Relaxed point defects in CuTaTi5O13 (Cm)

Each is one defect in a periodic cell, named by the atoms that it adds and removes. Nearby atoms may have rearranged, and its site needn't be the most stable one. Unless it was free, the lattice is the bulk crystal's, which may come from another functional.

O in place of one Ti atom (Cu3O40Ta3Ti14, charge -2, atomic moments summing to 1.8 μB), loosely relaxed in r2SCAN:
60
Lattice="7.6218 -5.6006 -0.1547 7.6218 5.6006 -0.1547 -1.716 0 9.3079" pbc="T T T"
O 7.514 -1.921 -0.127
O 7.509 1.92 -0.12
O 12.429 -0.004 0.523
Ta 9.178 -1.876 0.644
O 4.953 1.879 0.741
Ta 9.172 1.877 0.658
O 4.966 -1.866 0.755
Ta 1.469 -0.005 0.796
O 9.568 0.002 0.794
O 9.677 -3.773 0.872
O 9.69 3.768 0.872
O 10.946 -1.874 2.046
Ti 3.94 -1.867 2.146
Ti 3.934 1.867 2.137
O 10.955 1.872 2.054
O 3.328 0.001 2.231
Ti 11.591 -0.004 2.172
O 8.328 -1.934 2.454
O 8.327 1.938 2.459
O 0.661 -0.008 2.624
O 12.925 -0.025 3.246
O 10.043 -0.001 3.567
O 5.103 -1.873 3.664
O 5.092 1.877 3.656
O 2.452 -1.854 3.836
Ti 9.617 -1.814 3.846
Ti 9.625 1.815 3.85
O 2.444 1.855 3.837
Ti 1.966 0.001 3.922
Cu 6.957 -1.837 3.974
Cu 6.934 1.861 4
Cu 6.781 5.43 4.443
O 11.03 -1.953 5.182
O 11.029 1.955 5.181
Ti 4.051 -1.901 5.267
O 8.427 -1.801 5.3
O 3.473 0 5.285
O 8.426 1.814 5.295
Ti 4.048 1.901 5.265
O 0.838 -0.007 5.435
O 5.918 4.859 6.101
O 12.851 0.257 6.398
O 5.143 -1.83 6.67
O 5.142 1.808 6.667
Ti 9.592 -1.846 6.844
O 2.493 -1.84 6.911
O 2.491 1.844 6.91
Ti 9.582 1.856 6.857
O 9.999 0.004 6.969
Ti 1.963 0.002 7.073
O 3.692 -3.713 8.111
O 3.721 3.726 8.084
O 3.645 0.001 8.166
O 8.469 -1.962 8.262
Ti 4.156 -1.867 8.297
Ti 11.563 0.003 8.286
Ti 4.161 1.872 8.291
O 8.451 1.964 8.259
O 0.771 0.001 8.388
O 13.362 -0.017 8.977

O in place of one Ti atom (Cu3O40Ta3Ti14, charge -4), loosely relaxed in r2SCAN:
60
Lattice="7.6218 -5.6006 -0.1547 7.6218 5.6006 -0.1547 -1.716 0 9.3079" pbc="T T T"
O 7.589 5.491 -0.151
O 12.666 -0.003 0.41
Ta 9.243 -1.894 0.61
Ta 9.234 1.852 0.618
O 9.696 -0.016 0.736
O 9.773 -3.772 0.795
O 5.061 -1.822 0.779
Ta 1.586 -0.033 0.79
O 5.04 1.8 0.762
O 9.796 3.724 0.812
Ti 11.772 -0.016 1.909
O 11.016 -1.888 1.974
O 11.011 1.85 1.988
Ti 3.983 -1.88 2.133
Ti 3.972 1.846 2.125
O 3.379 -0.02 2.204
O 8.38 -1.97 2.348
O 8.378 1.935 2.36
O 0.715 -0.01 2.537
O 12.908 0.007 3.262
O 9.97 -0.023 3.526
O 5.102 -1.875 3.687
O 5.107 1.836 3.671
O 2.425 -1.865 3.8
Ti 9.561 -1.811 3.787
O 2.428 1.834 3.785
Ti 9.594 1.766 3.78
Ti 1.845 -0.013 3.942
Cu 6.766 1.719 4.49
Cu 6.713 -1.793 4.616
O 10.98 -1.979 5.111
Cu 13.034 0.177 5.075
O 11.024 1.922 5.106
Ti 3.975 -1.906 5.246
O 3.463 -0.009 5.238
Ti 3.992 1.878 5.24
O 8.429 -1.798 5.286
O 8.442 1.761 5.267
O 0.847 -0.001 5.463
O 5.155 -1.799 6.595
O 5.151 1.788 6.602
O 5.261 4.662 6.648
O 5.452 -4.555 6.791
O 2.51 -1.855 6.843
Ti 9.689 -1.844 6.851
O 10.125 -0.002 6.87
O 2.514 1.828 6.871
Ti 9.66 1.83 6.851
Ti 1.956 -0.009 6.989
Ti 11.966 0.021 7.857
O 3.684 -0.017 8.12
O 3.68 3.646 8.134
O 3.644 -3.65 8.151
O 8.479 -1.946 8.172
O 8.448 1.927 8.164
Ti 4.197 -1.858 8.278
Ti 4.192 1.845 8.274
O 0.85 -0.024 8.364
O 5.863 -1.899 9.105
O 5.852 1.858 9.12

O in place of one Ti atom (Cu3O40Ta3Ti14, charge -6), loosely relaxed in r2SCAN:
60
Lattice="7.6218 -5.6006 -0.1547 7.6218 5.6006 -0.1547 -1.716 0 9.3079" pbc="T T T"
O 7.544 -1.96 -0.074
O 7.55 1.964 -0.101
Ta 9.232 -1.917 0.649
O 12.539 -0.006 0.564
Ta 9.223 1.91 0.635
Ta 1.515 -0.002 0.71
O 5.016 -1.794 0.819
O 9.645 -0.004 0.806
O 5.025 1.788 0.824
O 9.729 -3.787 1.012
O 9.714 3.78 1.01
Ti 11.65 -0.002 1.943
O 10.984 -1.895 2.069
O 10.988 1.888 2.063
Ti 3.994 -1.85 2.212
Ti 4.003 1.838 2.219
O 3.464 -0.003 2.364
O 8.376 -1.911 2.5
O 8.381 1.899 2.481
O 0.754 0.002 2.584
O 12.865 -0.01 3.376
O 5.199 -1.843 3.706
O 10.073 -0.002 3.684
O 5.198 1.831 3.719
Ti 9.641 -1.845 3.804
Ti 9.628 1.842 3.797
O 2.498 -1.869 3.888
Ti 1.96 -0.006 3.915
O 2.496 1.861 3.897
Cu 6.893 -1.81 4.478
Cu 6.868 1.813 4.556
Cu -0.733 -0.016 4.723
O 11.343 -1.874 4.963
O 11.343 1.87 4.953
O 3.637 -0.012 5.245
Ti 11.982 0.003 5.157
Ti 4.11 -1.892 5.348
O 8.568 -1.857 5.333
O 8.573 1.873 5.329
Ti 4.094 1.886 5.358
O 0.972 -0.013 5.474
O 13.414 0.023 6.073
O 10.62 0.011 6.485
O 5.264 -1.898 6.683
O 5.265 1.904 6.677
O 2.632 -1.865 6.775
O 2.641 1.819 6.778
Ti 9.539 -1.479 7.043
Ti 9.597 1.544 7.046
Ti 2.135 -0.017 7.053
O 8.521 0.02 7.39
O 3.75 -0.01 8.146
O 3.56 -3.622 8.189
O 3.522 3.615 8.179
Ti 4.148 -1.956 8.329
Ti 4.124 1.966 8.321
O 8.474 -2.252 8.368
O 0.982 -0.009 8.413
O 8.512 2.259 8.377
O 13.52 0.003 8.896

O in place of one Ti atom (Cu3O40Ta3Ti14, charge -3, atomic moments summing to 1 μB), loosely relaxed in r2SCAN:
60
Lattice="7.6218 -5.6006 -0.1547 7.6218 5.6006 -0.1547 -1.716 0 9.3079" pbc="T T T"
O 7.504 -1.921 -0.117
O 7.502 1.936 -0.118
O 7.428 -5.471 0.016
O 12.394 -0.017 0.384
Ta 9.171 -1.87 0.655
Ta 9.162 1.888 0.666
O 4.962 -1.857 0.758
Ta 1.479 0.025 0.85
O 9.542 0.004 0.795
O 4.98 1.853 0.774
O 9.713 -3.753 0.884
O 9.671 3.771 0.878
O 10.959 -1.872 2.045
Ti 11.662 0.01 2.02
O 10.947 1.882 2.03
Ti 3.933 -1.863 2.144
O 3.338 0.001 2.242
Ti 3.941 1.871 2.156
O 8.328 -1.948 2.459
O 8.33 1.93 2.471
O 0.691 -0.016 2.672
O 13.052 0.058 3.009
O 10.073 -0.005 3.559
O 5.11 -1.869 3.657
O 5.111 1.878 3.675
Ti 9.635 -1.795 3.839
O 2.458 1.848 3.837
O 2.46 -1.857 3.853
Ti 9.653 1.79 3.851
Ti 1.96 0 3.98
Cu 6.931 -1.847 4.075
Cu 6.944 1.855 4.077
Cu 6.763 5.552 4.424
O 10.986 -1.992 5.204
O 11.066 1.951 5.176
Ti 4.061 -1.908 5.264
O 8.424 -1.791 5.285
O 3.492 -0.002 5.292
O 8.453 1.793 5.292
Ti 4.054 1.893 5.274
O 13.037 -0.549 5.488
O 0.824 0.008 5.475
O 5.147 -1.81 6.677
O 5.136 1.79 6.685
O 13.098 -0.072 6.791
Ti 9.59 -1.851 6.853
O 2.481 -1.845 6.906
O 10.036 -0.009 6.907
O 2.466 1.824 6.932
Ti 9.603 1.838 6.875
Ti 1.936 -0.009 7.103
O 3.678 -3.697 8.1
Ti 11.702 -0.026 8.128
O 3.672 3.681 8.102
O 8.432 -1.948 8.245
O 3.629 -0.008 8.179
Ti 4.15 -1.885 8.292
Ti 4.139 1.855 8.3
O 8.445 1.941 8.254
O 0.749 -0.012 8.417

O in place of one Ti atom (Cu3O40Ta3Ti14, charge -5, atomic moments summing to 0.9 μB), loosely relaxed in r2SCAN:
60
Lattice="7.6218 -5.6006 -0.1547 7.6218 5.6006 -0.1547 -1.716 0 9.3079" pbc="T T T"
O 12.652 0.003 0.416
Ta 9.245 -1.893 0.615
Ta 9.234 1.849 0.623
O 9.776 -3.774 0.79
O 5.064 -1.825 0.805
Ta 1.584 -0.033 0.788
O 9.665 -0.017 0.762
O 5.052 1.787 0.802
O 9.801 3.724 0.805
Ti 11.795 -0.017 1.892
O 11 -1.892 1.978
O 10.998 1.855 2.004
Ti 3.975 -1.888 2.149
Ti 3.962 1.852 2.146
O 3.369 -0.02 2.211
O 8.366 -1.987 2.35
O 8.368 1.956 2.36
O 0.702 -0.012 2.525
O 12.955 -0.007 3.228
O 9.907 -0.022 3.56
O 5.089 -1.874 3.708
O 5.084 1.85 3.699
O 2.407 -1.861 3.804
Ti 9.521 -1.809 3.809
O 2.407 1.833 3.79
Ti 9.554 1.768 3.8
Ti 1.823 -0.013 3.944
Cu 6.721 1.79 4.572
Cu 6.691 -1.811 4.658
Cu 13.193 0.162 5.037
O 10.957 -1.978 5.117
O 10.998 1.934 5.113
O 3.426 -0.008 5.233
Ti 3.948 -1.901 5.26
O 8.41 -1.801 5.307
O 8.42 1.774 5.289
Ti 3.958 1.881 5.263
O 0.812 -0.004 5.449
O 5.124 -1.705 6.603
O 5.12 1.703 6.617
O 5.409 4.488 6.571
O 5.568 -4.407 6.729
O 2.473 -1.851 6.827
O 10.204 -0.007 6.83
O 2.48 1.822 6.849
Ti 9.726 -1.832 6.879
Ti 9.698 1.812 6.873
Ti 1.935 -0.012 6.983
Ti 12.212 0.016 7.573
O 3.642 -3.613 8.131
O 3.618 -0.019 8.145
O 3.661 3.596 8.14
O 8.479 -1.913 8.184
O 8.462 1.889 8.181
Ti 4.193 -1.855 8.285
Ti 4.18 1.83 8.291
O 0.832 -0.023 8.357
O 5.86 -1.893 9.112
O 5.853 1.854 9.122
O 5.888 5.495 9.13

O in place of one Ta atom (Cu3O40Ta2Ti15, charge -3), loosely relaxed in r2SCAN:
60
Lattice="7.6218 -5.6006 -0.1547 7.6218 5.6006 -0.1547 -1.716 0 9.3079" pbc="T T T"
O 15.061 0.008 -0.071
Ta 9.282 -1.908 0.61
O 12.572 0.002 0.589
Ta 9.283 1.909 0.609
O 9.975 -3.606 0.805
O 5.105 -1.84 0.775
O 5.1 1.842 0.773
O 9.983 3.605 0.801
O 9.806 0.001 0.887
O 0.807 -0.014 1.058
Ti 11.582 0.001 2.022
Ti 3.919 -1.827 2.057
Ti 3.915 1.828 2.056
O 11.016 -1.832 2.172
O 11.017 1.833 2.173
O 8.347 -1.839 2.378
O 3.446 0 2.404
O 8.348 1.843 2.377
O 0.296 0 2.793
O 12.735 0.001 3.586
O 5.096 -1.937 3.71
Ti 9.516 -1.863 3.74
O 5.095 1.938 3.709
Ti 9.516 1.865 3.739
O 2.398 -1.879 3.837
Ti 1.903 0.001 3.75
O 10.048 0.001 3.752
O 2.398 1.882 3.837
Cu 6.766 -1.915 4.525
Cu -0.761 0.001 4.522
Cu 6.765 1.92 4.523
O 11.113 -1.861 5.139
O 11.113 1.864 5.139
O 3.516 0.001 5.199
Ti 11.677 0.002 5.174
O 8.459 -1.865 5.3
Ti 4.044 -1.842 5.254
O 0.888 0.002 5.338
Ti 4.045 1.845 5.254
O 8.458 1.868 5.298
O 12.836 0.002 6.516
O 5.183 -1.839 6.61
O 5.183 1.84 6.61
O 10.225 0.002 6.722
O 2.549 -1.883 6.882
Ti 9.667 -1.872 6.865
O 2.55 1.887 6.882
Ti 9.666 1.876 6.863
Ti 1.927 0.002 7.036
O 3.721 -3.715 8.139
O 0.712 0.002 8.141
O 3.723 3.72 8.138
O 8.495 -1.734 8.17
O 3.741 0.002 8.154
Ti 11.836 0.004 8.214
O 8.491 1.735 8.166
Ti 4.222 -1.848 8.326
Ti 4.223 1.854 8.327
O 5.895 -1.966 9.103
O 5.895 1.972 9.105

O in place of one Ta atom (Cu3O40Ta2Ti15, charge -4, atomic moments summing to 0.9 μB), loosely relaxed in r2SCAN:
60
Lattice="7.6218 -5.6006 -0.1547 7.6218 5.6006 -0.1547 -1.716 0 9.3079" pbc="T T T"
O 15.01 0.013 -0.208
Ta 9.279 -1.913 0.626
O 12.527 0.002 0.579
Ta 9.282 1.914 0.624
O 0.922 -0.028 0.671
O 9.979 -3.608 0.833
O 5.108 -1.835 0.781
O 5.097 1.841 0.776
O 9.997 3.603 0.825
O 9.776 0.002 0.88
Ti 11.564 0 2.017
Ti 3.924 -1.812 2.071
Ti 3.916 1.813 2.069
O 11.002 -1.832 2.171
O 11.005 1.833 2.175
O 8.344 -1.85 2.388
O 3.487 0 2.419
O 8.346 1.858 2.385
O 0.378 0 2.881
O 12.712 -0.002 3.559
O 5.104 -1.954 3.717
O 5.101 1.955 3.714
Ti 9.518 -1.874 3.752
Ti 1.84 0.001 3.757
O 10.026 0.001 3.756
Ti 9.519 1.876 3.75
O 2.417 -1.889 3.858
O 2.416 1.891 3.858
Cu 6.763 -1.901 4.543
Cu -0.792 -0.001 4.529
Cu 6.761 1.903 4.538
O 11.103 -1.857 5.141
Ti 11.684 0.001 5.139
O 11.102 1.86 5.141
O 3.584 0.001 5.245
O 8.451 -1.872 5.308
Ti 4.049 -1.837 5.26
Ti 4.049 1.84 5.259
O 8.449 1.875 5.304
O 0.885 0.001 5.433
O 12.79 0.002 6.512
O 5.196 -1.885 6.618
O 5.196 1.888 6.617
O 10.181 0.002 6.719
O 2.569 -1.881 6.881
Ti 9.66 -1.88 6.869
O 2.57 1.886 6.881
Ti 9.656 1.885 6.865
Ti 1.941 0.003 7.027
O 3.681 -3.702 8.144
O 3.797 0.003 8.149
O 3.686 3.71 8.144
O 8.483 -1.76 8.176
O 0.792 0.005 8.193
Ti 11.781 0.007 8.179
O 8.476 1.758 8.168
Ti 4.226 -1.851 8.33
Ti 4.228 1.86 8.33
O 5.896 -1.997 9.116
O 5.895 2.006 9.119

Cu in place of one O atom (Cu4O38Ta3Ti15, charge +1), relaxed in r2SCAN:
60
Lattice="7.6218 -5.6006 -0.1547 7.6218 5.6006 -0.1547 -1.716 0 9.3079" pbc="T T T"
Ta 9.275 -1.879 0.626
O 12.627 0.001 0.557
Ta 9.275 1.883 0.626
Ta 1.638 0.002 0.727
O 9.831 -3.754 0.779
O 5.078 -1.882 0.769
O 5.079 1.888 0.768
O 9.831 3.758 0.779
O 9.748 0.002 0.854
Ti 11.588 0.002 1.979
Ti 4.029 -1.852 2.141
O 10.997 -1.883 2.068
Ti 4.03 1.857 2.139
O 10.998 1.887 2.067
O 3.359 0.002 2.188
O 8.367 -1.892 2.37
O 8.367 1.896 2.37
O 0.687 0.001 2.484
O 12.73 0.001 3.466
O 5.109 -1.791 3.723
O 10.084 0.002 3.676
O 5.109 1.793 3.722
Ti 9.511 -1.853 3.754
Ti 9.511 1.855 3.755
O 2.406 -1.855 3.878
Ti 1.873 0.001 3.908
O 2.404 1.858 3.88
Cu -0.586 0.002 3.98
Cu 6.755 -1.788 4.641
Cu 6.751 1.787 4.647
O 11.153 -1.867 5.106
Ti 11.773 0.002 5.107
O 11.152 1.87 5.106
Ti 4.028 -1.868 5.274
O 8.486 -1.805 5.327
O 8.486 1.809 5.327
Ti 4.027 1.871 5.272
O 3.317 0.001 5.36
Cu -0.309 -0.001 6.3
O 12.98 0.002 6.406
O 5.175 -1.777 6.618
O 5.175 1.78 6.616
O 10.303 0.002 6.707
O 2.55 -1.883 6.916
Ti 9.665 -1.844 6.861
Ti 9.666 1.849 6.862
O 2.549 1.887 6.916
Ti 2.188 0.003 7.137
O 3.794 -3.736 8.11
O 3.795 3.74 8.108
O 8.568 -1.804 8.236
O 0.665 0.001 8.151
O 3.736 0.002 8.229
Ti 11.821 0.002 8.214
O 8.568 1.808 8.235
Ti 4.262 -1.914 8.336
Ti 4.263 1.918 8.334
O 13.487 0.004 8.98
O 5.919 -1.954 9.108
O 5.92 1.958 9.108

Cu in place of one O atom (Cu4O38Ta3Ti15, charge +3), loosely relaxed in r2SCAN:
60
Lattice="7.6218 -5.6006 -0.1547 7.6218 5.6006 -0.1547 -1.716 0 9.3079" pbc="T T T"
Ta 9.29 -1.901 0.643
O 12.647 0.003 0.576
Ta 9.288 1.906 0.643
O 5.14 -1.904 0.722
Ta 1.677 0.002 0.679
O 5.137 1.907 0.724
O 9.886 -3.783 0.802
O 9.713 0.002 0.842
O 9.888 3.787 0.801
O 10.995 -1.872 2.048
Ti 11.522 0.003 1.963
O 10.995 1.877 2.047
Ti 4.111 -1.933 2.102
Ti 4.11 1.937 2.107
O 3.424 0.002 2.23
O 8.34 -1.928 2.35
O 8.341 1.932 2.351
O 0.773 0.002 2.499
Cu 14.341 0.003 2.818
O 12.657 0.004 3.465
O 5.106 -1.826 3.702
Ti 2.192 0.001 3.663
O 10.017 0.002 3.664
O 5.107 1.831 3.705
Ti 9.421 -1.848 3.774
Ti 9.421 1.852 3.776
O 2.378 -1.863 3.881
O 2.38 1.868 3.879
Cu 6.587 -1.743 5.009
Cu 6.58 1.748 5.035
O 11.085 -1.856 5.093
Ti 11.665 0.002 5.077
O 11.085 1.861 5.093
Ti 4.014 -1.92 5.238
Ti 4.01 1.924 5.239
O 3.297 0.001 5.335
O 8.438 -1.826 5.353
O 8.439 1.832 5.354
O 12.902 0 6.325
O 5.232 -1.799 6.555
O 5.228 1.801 6.559
O 10.257 0.002 6.726
O 2.592 -1.875 6.898
Ti 9.646 -1.855 6.863
O 2.591 1.878 6.898
Ti 9.648 1.859 6.864
Cu -0.626 -0.011 7.174
Ti 2.42 0.002 7.176
O 3.81 -3.753 8.074
O 3.808 3.757 8.075
O 0.882 -0.001 8.202
O 3.879 0.001 8.228
Ti 11.764 0.002 8.232
Ti 4.341 -1.981 8.314
O 8.603 -1.839 8.267
O 8.602 1.84 8.266
Ti 4.338 1.985 8.318
O 13.506 -0.001 8.962
O 5.975 -2.115 9.061
O 5.973 2.124 9.063

Cu in place of one O atom (Cu4O38Ta3Ti15, charge -1), loosely relaxed in r2SCAN:
60
Lattice="7.6218 -5.6006 -0.1547 7.6218 5.6006 -0.1547 -1.716 0 9.3079" pbc="T T T"
O 15.153 -0.007 -0.28
O 12.578 0 0.548
Ta 9.218 -1.87 0.645
Ta 9.215 1.868 0.647
O 5.019 -1.898 0.708
O 5.019 1.902 0.709
Ta 1.586 -0.001 0.823
O 9.723 0 0.829
O 9.743 -3.732 0.855
O 9.742 3.732 0.853
Ti 11.59 0 1.967
Ti 3.998 -1.903 2.105
O 10.964 -1.849 2.062
O 10.965 1.849 2.06
Ti 3.997 1.903 2.104
O 3.375 0 2.176
O 8.345 -1.872 2.404
O 8.344 1.873 2.405
O 0.696 0.005 2.571
O 12.743 0 3.496
O 5.133 -1.963 3.632
O 5.132 1.966 3.632
O 10.044 0 3.7
Ti 9.511 -1.873 3.794
Ti 9.512 1.872 3.797
O 2.43 -1.855 3.889
O 2.43 1.855 3.892
Ti 1.933 -0.001 3.954
Cu 5.041 0.002 3.951
Cu -0.797 -0.003 4.548
Cu 6.706 -1.819 4.707
Cu 6.711 1.827 4.696
O 11.1 -1.849 5.108
Ti 11.69 0 5.077
O 11.1 1.85 5.105
O 8.454 -1.869 5.339
Ti 3.951 -1.782 5.329
Ti 3.95 1.781 5.328
O 8.455 1.868 5.339
O 0.825 -0.003 5.47
O 12.788 0.001 6.468
O 5.188 -1.753 6.629
O 5.186 1.757 6.63
O 10.149 0 6.735
Ti 9.656 -1.862 6.888
O 2.545 -1.846 6.858
O 2.546 1.845 6.859
Ti 9.657 1.861 6.892
Ti 1.961 0 7.056
O 3.745 -3.722 8.092
Ti 11.838 -0.002 8.142
O 3.745 3.721 8.091
O 8.525 -1.881 8.246
O 3.65 0 8.164
O 8.524 1.881 8.247
Ti 4.213 -1.852 8.288
Ti 4.212 1.85 8.286
O 0.739 0.006 8.372
O 5.861 -1.88 9.135
O 5.86 1.872 9.135

Cu in place of one O atom (Cu4O38Ta3Ti15, charge +2, atomic moments summing to 0.6 μB), loosely relaxed in r2SCAN:
60
Lattice="7.6218 -5.6006 -0.1547 7.6218 5.6006 -0.1547 -1.716 0 9.3079" pbc="T T T"
Ta 9.279 -1.886 0.632
O 12.642 0.002 0.575
Ta 9.278 1.89 0.632
Ta 1.652 0.002 0.65
O 9.851 -3.771 0.774
O 5.091 -1.882 0.777
O 5.091 1.887 0.777
O 9.85 3.774 0.774
O 9.747 0.002 0.861
Ti 11.584 0.002 1.974
Ti 4.05 -1.889 2.146
O 11.003 -1.876 2.068
Ti 4.05 1.893 2.146
O 11.003 1.88 2.067
O 3.362 0.002 2.244
O 8.369 -1.911 2.374
O 8.369 1.913 2.374
O 0.731 0.001 2.492
O 12.722 0.001 3.495
O 5.109 -1.809 3.734
Cu -0.651 0.001 3.742
O 10.078 0.002 3.69
O 5.109 1.812 3.733
Ti 9.501 -1.849 3.762
Ti 2.047 0.001 3.766
Ti 9.5 1.853 3.763
O 2.422 -1.863 3.877
O 2.422 1.866 3.877
Cu 6.748 -1.805 4.646
Cu 6.744 1.805 4.652
O 11.141 -1.863 5.119
Ti 11.73 0.002 5.114
O 11.14 1.867 5.119
Ti 4.034 -1.886 5.292
O 8.474 -1.827 5.328
O 8.473 1.83 5.328
Ti 4.034 1.889 5.291
O 3.315 0.002 5.367
Cu -0.425 0 6.397
O 12.934 0.002 6.429
O 5.177 -1.772 6.634
O 5.177 1.776 6.633
O 10.275 0.002 6.716
O 2.546 -1.879 6.907
Ti 9.648 -1.847 6.865
O 2.547 1.883 6.907
Ti 9.648 1.852 6.866
Ti 2.255 0.002 7.142
O 3.779 -3.737 8.115
O 0.652 0.001 8.082
O 3.779 3.742 8.114
O 8.559 -1.814 8.241
Ti 11.804 0.002 8.207
O 8.559 1.818 8.241
Ti 4.276 -1.937 8.349
O 3.727 0.002 8.255
Ti 4.276 1.942 8.348
O 13.486 0.003 8.976
O 5.924 -1.993 9.118
O 5.924 1.998 9.118

Cu in place of one O atom (Cu4O38Ta3Ti15, charge -2, atomic moments summing to 0.9 μB), loosely relaxed in r2SCAN:
60
Lattice="7.6218 -5.6006 -0.1547 7.6218 5.6006 -0.1547 -1.716 0 9.3079" pbc="T T T"
O 12.599 0.036 0.521
Ta 9.211 -1.853 0.623
Ta 9.215 1.895 0.631
O 5.013 -1.87 0.655
O 4.998 1.916 0.691
O 9.732 -3.705 0.827
Ta 1.641 0.026 0.765
O 9.713 0.021 0.839
O 9.737 3.752 0.817
Ti 11.53 0.029 1.916
O 10.968 -1.842 2.036
O 10.951 1.898 2.036
Ti 3.988 -1.831 2.076
O 3.374 0.017 2.111
Ti 3.966 1.872 2.143
O 8.325 -1.845 2.37
O 8.326 1.891 2.38
O 0.72 0.01 2.521
O 12.632 0.051 3.437
Cu 6.852 -5.288 3.494
O 5.037 -1.832 3.589
O 5.063 1.854 3.611
O 10 0.018 3.71
Ti 9.465 -1.847 3.769
O 2.44 1.888 3.817
Ti 9.467 1.912 3.782
O 2.362 -1.842 3.914
Ti 1.75 0.029 4.12
O 11.141 -1.847 5.05
Ti 11.683 0.015 5.07
O 11.16 1.882 5.074
Cu 7.836 -3.803 5.215
Ti 4.093 -1.846 5.163
Ti 4.081 1.89 5.169
O 3.447 0.032 5.279
O 8.498 -1.973 5.357
O 8.516 1.923 5.381
Cu -0.429 -0.399 5.987
Cu 6.906 2.69 5.974
O 12.925 -0.07 6.359
O 5.194 -1.822 6.547
O 5.255 2.022 6.532
O 10.251 0.015 6.679
O 2.599 -1.87 6.898
Ti 9.688 -1.842 6.882
O 2.62 1.914 6.894
Ti 9.724 1.895 6.891
Ti 2.049 0.02 6.979
O 3.841 -3.735 8.062
O 3.819 0.045 8.074
O 3.79 3.775 8.102
Ti 4.217 -1.817 8.232
Ti 11.848 0.021 8.164
O 8.564 -1.82 8.259
Ti 4.171 1.902 8.338
O 8.565 1.853 8.262
O 0.859 0.033 8.362
O 13.493 0.027 8.964
O 5.885 -1.869 9.066
O 5.881 1.904 9.069

Cu in place of one Ti atom (Cu4O39Ta3Ti14, charge -3), loosely relaxed in r2SCAN:
60
Lattice="7.6218 -5.6006 -0.1547 7.6218 5.6006 -0.1547 -1.716 0 9.3079" pbc="T T T"
Ta 9.227 -1.905 0.622
O 12.623 0.002 0.582
Ta 9.224 1.908 0.621
Ta 1.719 0 0.743
O 5.036 -1.914 0.752
O 9.701 0.002 0.801
O 5.035 1.914 0.751
O 9.786 -3.713 0.927
O 9.783 3.713 0.927
Ti 11.536 0 1.919
O 10.959 -1.848 2.068
O 10.958 1.849 2.071
Ti 4.014 -1.888 2.173
O 3.433 0.001 2.219
Ti 4.013 1.89 2.17
O 8.314 -1.837 2.379
O 8.313 1.836 2.38
O 0.723 0.001 2.53
O 12.586 -0.001 3.476
O 5.116 -1.961 3.695
O 9.943 0 3.74
O 5.114 1.965 3.696
O 2.429 -1.891 3.85
Ti 9.437 -1.877 3.789
Ti 9.439 1.878 3.787
Ti 1.869 0 3.891
O 2.428 1.892 3.851
Cu 14.235 -0.009 4.191
Cu 6.648 1.997 4.848
Cu 6.646 -1.994 4.851
O 11.079 -1.856 5.108
O 3.623 0.001 5.123
Ti 11.608 0.001 5.124
O 11.08 1.857 5.106
O 0.654 -0.005 5.204
Ti 4.005 -1.837 5.315
Ti 4.006 1.841 5.313
O 8.443 -1.944 5.36
O 8.444 1.946 5.359
O 12.798 0.002 6.432
O 5.279 -1.904 6.558
O 5.278 1.905 6.558
O 10.161 0 6.685
Cu 1.49 0.008 6.847
O 2.689 -1.867 6.903
Ti 9.725 -1.91 6.901
O 2.686 1.865 6.902
Ti 9.724 1.911 6.9
O 3.759 -3.773 8.129
O 3.759 3.774 8.129
Ti 11.903 0.001 8.164
O 8.562 -1.897 8.258
Ti 4.199 -1.821 8.306
O 4.168 0.001 8.301
Ti 4.2 1.822 8.304
O 8.561 1.897 8.257
O 1.038 -0.003 8.593
O 13.527 0.002 8.96
O 5.898 -2.081 9.092
O 5.897 2.085 9.092

Cu in place of one Ti atom (Cu4O39Ta3Ti14, charge -2, atomic moments summing to 1 μB), loosely relaxed in r2SCAN:
60
Lattice="7.6218 -5.6006 -0.1547 7.6218 5.6006 -0.1547 -1.716 0 9.3079" pbc="T T T"
O 15.195 0.001 -0.305
Ta 9.222 -1.891 0.637
O 12.603 0.001 0.578
Ta 9.222 1.893 0.637
O 5.022 -1.896 0.747
Ta 1.689 0 0.716
O 5.022 1.898 0.747
O 9.718 0.001 0.825
O 9.762 -3.721 0.909
O 9.762 3.722 0.91
Ti 11.553 0.001 1.946
O 10.968 -1.859 2.07
O 10.968 1.86 2.07
Ti 4.004 -1.879 2.172
O 3.383 0.001 2.2
Ti 4.004 1.88 2.173
O 8.318 -1.84 2.393
O 8.318 1.841 2.393
O 0.661 0.001 2.542
O 12.67 0.001 3.491
O 5.114 -1.906 3.694
O 10.001 0.001 3.721
O 5.114 1.908 3.694
Ti 9.45 -1.865 3.791
Ti 9.45 1.866 3.791
O 2.415 -1.887 3.854
Ti 1.874 0 3.92
O 2.415 1.888 3.853
Cu -0.73 0.002 3.999
Cu 6.593 -1.883 5.035
Cu 6.593 1.881 5.033
O 11.094 -1.859 5.108
Ti 11.657 0.001 5.114
O 11.093 1.86 5.108
O 3.558 0.001 5.163
Ti 4.011 -1.855 5.284
O 0.702 0.001 5.265
Ti 4.011 1.857 5.285
O 8.451 -1.895 5.355
O 8.45 1.896 5.355
O 12.807 0.001 6.439
O 5.265 -1.892 6.564
O 5.266 1.893 6.563
O 10.174 0 6.694
O 2.645 -1.867 6.904
Ti 9.698 -1.893 6.907
Cu 1.826 0.001 6.898
O 2.645 1.867 6.904
Ti 9.698 1.894 6.907
O 3.75 -3.758 8.124
O 3.75 3.759 8.124
Ti 11.88 0 8.156
O 8.542 -1.887 8.257
Ti 4.194 -1.826 8.327
O 4.077 0.001 8.266
Ti 4.194 1.827 8.328
O 8.542 1.888 8.257
O 0.888 0 8.477
O 5.89 -2.017 9.106
O 5.89 2.019 9.106
